Relaxed structures: Im-3m Li(110) on Fd-3m La2Zr2O7(110)

19 cells of Li(110) on 2 of La2Zr2O7(110), with [3-3-1] along [1-10]; the film is strained by +0.7% and +0.7% in the plane and −0.5% along its normal. The learned potential PET-MAD placed the film on the substrate, for up to three pairs of terminations. DFT then relaxed up to 6 Å on each side of the interface, with the rest of the substrate held and the rest of the film rigid, and the same atoms of each slab alone.

The interface (La40Li95O140Zr40), relaxed in r2SCAN+rVV10:
315
Lattice="7.6252 0 0 0 21.5675 0 0 0 44.8" pbc="T T F"
O 1.7 8.136 7.267
O 5.925 8.134 7.273
O 1.7 18.92 7.267
O 5.925 18.917 7.273
La 3.809 9.623 7.496
La 3.809 20.406 7.496
Zr 0 9.255 7.593
Zr 0 20.039 7.593
O 1.493 0.008 7.82
O 6.132 0.007 7.819
O 1.493 10.792 7.82
O 6.132 10.79 7.819
O 3.814 0.68 9.141
O 3.814 11.464 9.141
La 1.927 6.743 9.273
La 5.697 6.744 9.268
O 3.81 8.34 9.307
La 1.927 17.527 9.273
La 5.697 17.527 9.268
O 3.81 19.124 9.307
Zr 1.81 1.202 9.436
Zr 5.815 1.199 9.436
O 0 2.134 9.361
O 3.813 5.228 9.351
O 0 5.549 9.42
O 0.003 8.571 9.426
Zr 1.81 11.985 9.436
Zr 5.815 11.983 9.436
O 0 12.918 9.361
O 3.813 16.011 9.351
O 0 16.332 9.42
O 0.003 19.354 9.426
O 2.254 2.711 10.812
O 5.368 2.712 10.808
O 2.254 13.494 10.812
O 5.368 13.496 10.808
O 1.597 10.747 10.959
O 6.027 10.748 10.96
O 1.597 21.531 10.959
O 6.027 21.532 10.96
Zr 3.811 4.118 11.119
La 7.624 4.053 11.114
La 7.624 14.837 11.114
Zr 3.811 14.902 11.119
La 3.812 9.314 11.348
Zr 0 9.361 11.339
Zr 0 20.145 11.339
La 3.812 20.098 11.348
O 2.242 5.39 11.623
O 5.381 5.387 11.628
O 1.597 8.108 11.601
O 6.028 8.105 11.596
O 2.242 16.173 11.623
O 5.381 16.171 11.628
O 1.597 18.892 11.601
O 6.028 18.889 11.596
O 3.813 0 13.158
La 1.906 1.348 13.158
La 5.719 1.348 13.158
O 0 2.696 13.158
O 3.813 3.158 13.158
O 0 5.854 13.158
Zr 1.906 6.74 13.158
Zr 5.719 6.74 13.158
O 3.813 7.626 13.158
O 0 10.322 13.158
O 3.813 10.784 13.158
La 1.906 12.132 13.158
La 5.719 12.132 13.158
O 0 13.48 13.158
O 3.813 13.942 13.158
O 0 16.638 13.158
Zr 1.906 17.524 13.158
Zr 5.719 17.524 13.158
O 3.813 18.409 13.158
O 0 21.105 13.158
O 2.233 5.392 14.738
O 5.392 5.392 14.738
O 1.579 8.088 14.738
O 6.046 8.088 14.738
O 2.233 16.176 14.738
O 5.392 16.176 14.738
O 1.579 18.872 14.738
O 6.046 18.872 14.738
La 0 4.044 15.065
Zr 3.813 4.044 15.065
Zr 0 9.436 15.065
La 3.813 9.436 15.065
La 0 14.828 15.065
Zr 3.813 14.828 15.065
Zr 0 20.22 15.065
La 3.813 20.22 15.065
O 1.579 0 15.391
O 6.046 0 15.391
O 2.233 2.696 15.391
O 5.392 2.696 15.391
O 1.579 10.784 15.391
O 6.046 10.784 15.391
O 2.233 13.48 15.391
O 5.392 13.48 15.391
O 3.813 0.462 16.971
Zr 1.906 1.348 16.971
Zr 5.719 1.348 16.971
O 0 2.234 16.971
O 3.813 4.93 16.971
O 0 5.392 16.971
La 1.906 6.74 16.971
La 5.719 6.74 16.971
O 3.813 8.088 16.971
O 0 8.55 16.971
O 3.813 11.246 16.971
Zr 1.906 12.132 16.971
Zr 5.719 12.132 16.971
O 0 13.018 16.971
O 3.813 15.713 16.971
O 0 16.176 16.971
La 1.906 17.524 16.971
La 5.719 17.524 16.971
O 3.813 18.872 16.971
O 0 19.334 16.971
O 1.579 0 18.55
O 6.046 0 18.55
O 2.233 2.696 18.55
O 5.392 2.696 18.55
O 1.579 10.784 18.55
O 6.046 10.784 18.55
O 2.233 13.48 18.55
O 5.392 13.48 18.55
La 0 4.044 18.877
Zr 3.813 4.044 18.877
Zr 0 9.436 18.877
La 3.813 9.436 18.877
La 0 14.828 18.877
Zr 3.813 14.828 18.877
Zr 0 20.22 18.877
La 3.813 20.22 18.877
O 2.233 5.392 19.204
O 5.392 5.392 19.204
O 1.579 8.088 19.204
O 6.046 8.088 19.204
O 2.233 16.176 19.204
O 5.392 16.176 19.204
O 1.579 18.872 19.204
O 6.046 18.872 19.204
O 3.813 0 20.784
La 1.906 1.348 20.784
La 5.719 1.348 20.784
O 0 2.696 20.784
O 3.813 3.158 20.784
O 0 5.854 20.784
Zr 1.906 6.74 20.784
Zr 5.719 6.74 20.784
O 3.813 7.626 20.784
O 0 10.322 20.784
O 3.813 10.784 20.784
La 1.906 12.132 20.784
La 5.719 12.132 20.784
O 0 13.48 20.784
O 3.813 13.942 20.784
O 0 16.638 20.784
Zr 1.906 17.524 20.784
Zr 5.719 17.524 20.784
O 3.813 18.409 20.784
O 0 21.105 20.784
O 2.212 5.349 22.31
O 5.428 5.366 22.348
O 2.239 16.149 22.327
O 5.387 16.154 22.328
O 1.582 8.084 22.39
O 6.034 8.093 22.355
O 1.574 18.872 22.358
O 6.047 18.877 22.356
Zr 7.618 9.424 22.644
La 0.01 4.045 22.744
La 3.822 9.4 22.696
La 0 14.852 22.707
La 3.82 20.19 22.687
Zr 7.623 20.206 22.655
Zr 3.811 4.064 22.811
Zr 3.815 14.835 22.783
O 1.579 0 23.009
O 6.058 0.007 23.031
O 1.577 10.78 23.02
O 6.051 10.799 22.997
O 2.203 13.465 23.015
O 5.443 13.484 23.008
O 2.234 2.689 23.086
O 5.393 2.694 23.104
O 3.798 5.256 24.498
La 5.683 6.664 24.523
O 3.828 11.116 24.52
Zr 1.928 12.096 24.541
Zr 5.729 12.113 24.533
La 1.905 17.505 24.531
O 7.621 19.308 24.545
O 3.813 0.336 24.587
Zr 1.904 1.258 24.568
Zr 5.739 1.269 24.604
La 1.938 6.718 24.552
O 7.53 8.571 24.551
O 3.815 15.956 24.573
La 5.716 17.509 24.556
O 3.797 18.945 24.609
O 0.012 2.178 24.684
O 0.016 5.348 24.688
O 3.855 8.211 24.728
O 0.022 12.958 24.683
O 0.008 16.104 24.651
Li 0.112 3.755 25.845
Li 0.052 14.553 25.806
Li 3.946 14.838 25.981
O 6.096 10.813 26.148
O 1.449 21.537 26.137
O 1.563 10.77 26.166
O 6.169 21.543 26.164
Zr 0.041 9.32 26.387
Zr 7.599 19.972 26.438
La 3.886 9.706 26.477
La 3.73 20.283 26.5
O 1.688 18.789 26.631
O 5.891 18.815 26.605
O 1.444 7.863 26.696
O 6.116 8.033 27.028
Li 7.595 6.659 27.398
Li 1.116 1.145 27.581
Li 5.483 3.842 27.631
Li 2.56 4.545 27.711
Li 6.14 11.969 27.68
Li 6.033 0.854 27.795
Li 1.453 11.75 27.791
Li 3.548 2.078 27.953
Li 5.058 6.767 28.022
Li 3.742 13.47 28.139
Li 1.691 17.657 28.059
Li 5.734 17.875 28.128
Li 2.109 7.598 28.364
Li 6.825 14.961 28.491
Li 6.2 8.803 28.827
Li 0.101 3.985 29.39
Li 3.38 15.644 29.998
Li 2.823 0 30.133
Li 3.835 11.341 30.23
Li 0.332 19.531 30.184
Li 5.402 20.528 30.157
Li 0.203 0.968 30.343
Li 5.033 5.008 30.331
Li 1.484 9.549 30.284
Li 1.265 13.196 30.349
Li 5.244 1.99 30.367
Li 6.762 10.989 30.401
Li 2.582 2.934 30.485
Li 2.402 5.912 30.48
Li 3.05 18.609 30.523
Li 7.323 6.97 30.602
Li 4.198 8.253 30.613
Li 5.637 13.834 30.649
Li 0.638 16.395 30.579
Li 5.623 17.333 30.712
Li 3.899 0.975 32.906
Li 1.09 2.111 32.906
Li 5.906 3.246 32.906
Li 3.097 4.381 32.906
Li 0.287 5.516 32.906
Li 5.103 6.651 32.906
Li 2.294 7.786 32.906
Li 7.11 8.921 32.906
Li 4.301 10.057 32.906
Li 1.491 11.192 32.906
Li 6.307 12.327 32.906
Li 3.498 13.462 32.906
Li 0.689 14.597 32.906
Li 5.505 15.732 32.906
Li 2.695 16.867 32.906
Li 7.511 18.003 32.906
Li 4.702 19.138 32.906
Li 1.893 20.273 32.906
Li 6.709 21.408 32.906
Li 1.491 0.41 35.314
Li 6.307 1.545 35.314
Li 3.498 2.68 35.314
Li 0.689 3.815 35.314
Li 5.505 4.95 35.314
Li 2.695 6.085 35.314
Li 7.511 7.221 35.314
Li 4.702 8.356 35.314
Li 1.893 9.491 35.314
Li 6.709 10.626 35.314
Li 3.899 11.761 35.314
Li 1.09 12.896 35.314
Li 5.906 14.031 35.314
Li 3.097 15.166 35.314
Li 0.287 16.302 35.314
Li 5.103 17.437 35.314
Li 2.294 18.572 35.314
Li 7.11 19.707 35.314
Li 4.301 20.842 35.314
Li 3.895 0.977 37.669
Li 1.085 2.112 37.669
Li 5.901 3.248 37.669
Li 3.092 4.383 37.669
Li 0.283 5.518 37.669
Li 5.099 6.653 37.669
Li 2.289 7.788 37.669
Li 7.105 8.923 37.669
Li 4.296 10.058 37.669
Li 1.487 11.193 37.669
Li 6.303 12.329 37.669
Li 3.493 13.464 37.669
Li 0.684 14.599 37.669
Li 5.5 15.734 37.669
Li 2.691 16.869 37.669
Li 7.507 18.004 37.669
Li 4.697 19.139 37.669
Li 1.888 20.274 37.669
Li 6.704 21.41 37.669

The strained slab of Im-3m Li(110) alone (Li95), relaxed in r2SCAN+rVV10:
95
Lattice="7.6252 0 0 0 21.5675 0 0 0 23.04" pbc="T T F"
Li 3.809 1.014 6.76
Li 1 2.149 6.76
Li 5.816 3.284 6.76
Li 3.007 4.419 6.76
Li 0.197 5.554 6.76
Li 5.013 6.689 6.76
Li 2.204 7.824 6.76
Li 7.02 8.96 6.76
Li 4.211 10.095 6.76
Li 1.401 11.23 6.76
Li 6.217 12.365 6.76
Li 3.408 13.5 6.76
Li 0.599 14.635 6.76
Li 5.414 15.77 6.76
Li 2.605 16.905 6.76
Li 7.421 18.041 6.76
Li 4.612 19.176 6.76
Li 1.803 20.311 6.76
Li 6.619 21.446 6.76
Li 1.407 0.446 9.113
Li 6.223 1.581 9.113
Li 3.414 2.716 9.113
Li 0.604 3.852 9.113
Li 5.42 4.987 9.113
Li 2.611 6.122 9.113
Li 7.427 7.257 9.113
Li 4.618 8.392 9.113
Li 1.808 9.527 9.113
Li 6.624 10.662 9.113
Li 3.815 11.798 9.113
Li 1.006 12.933 9.113
Li 5.822 14.068 9.113
Li 3.012 15.203 9.113
Li 0.203 16.338 9.113
Li 5.019 17.473 9.113
Li 2.21 18.608 9.113
Li 7.026 19.743 9.113
Li 4.216 20.878 9.113
Li 3.815 1.011 11.517
Li 1.006 2.147 11.517
Li 5.822 3.282 11.517
Li 3.012 4.417 11.517
Li 0.203 5.552 11.517
Li 5.019 6.687 11.517
Li 2.21 7.822 11.517
Li 7.026 8.957 11.517
Li 4.216 10.092 11.517
Li 1.407 11.227 11.517
Li 6.223 12.363 11.517
Li 3.414 13.498 11.517
Li 0.604 14.633 11.517
Li 5.42 15.768 11.517
Li 2.611 16.903 11.517
Li 7.427 18.038 11.517
Li 4.618 19.173 11.517
Li 1.808 20.308 11.517
Li 6.624 21.444 11.517
Li 1.407 0.446 13.925
Li 6.223 1.581 13.925
Li 3.414 2.716 13.925
Li 0.604 3.851 13.925
Li 5.42 4.986 13.925
Li 2.611 6.121 13.925
Li 7.427 7.256 13.925
Li 4.618 8.392 13.925
Li 1.808 9.527 13.925
Li 6.624 10.662 13.925
Li 3.815 11.797 13.925
Li 1.006 12.932 13.925
Li 5.822 14.067 13.925
Li 3.012 15.202 13.925
Li 0.203 16.337 13.925
Li 5.019 17.473 13.925
Li 2.21 18.608 13.925
Li 7.026 19.743 13.925
Li 4.216 20.878 13.925
Li 3.81 1.013 16.28
Li 1.001 2.148 16.28
Li 5.817 3.283 16.28
Li 3.008 4.418 16.28
Li 0.198 5.554 16.28
Li 5.014 6.689 16.28
Li 2.205 7.824 16.28
Li 7.021 8.959 16.28
Li 4.212 10.094 16.28
Li 1.402 11.229 16.28
Li 6.218 12.364 16.28
Li 3.409 13.499 16.28
Li 0.6 14.635 16.28
Li 5.416 15.77 16.28
Li 2.606 16.905 16.28
Li 7.422 18.04 16.28
Li 4.613 19.175 16.28
Li 1.804 20.31 16.28
Li 6.62 21.445 16.28
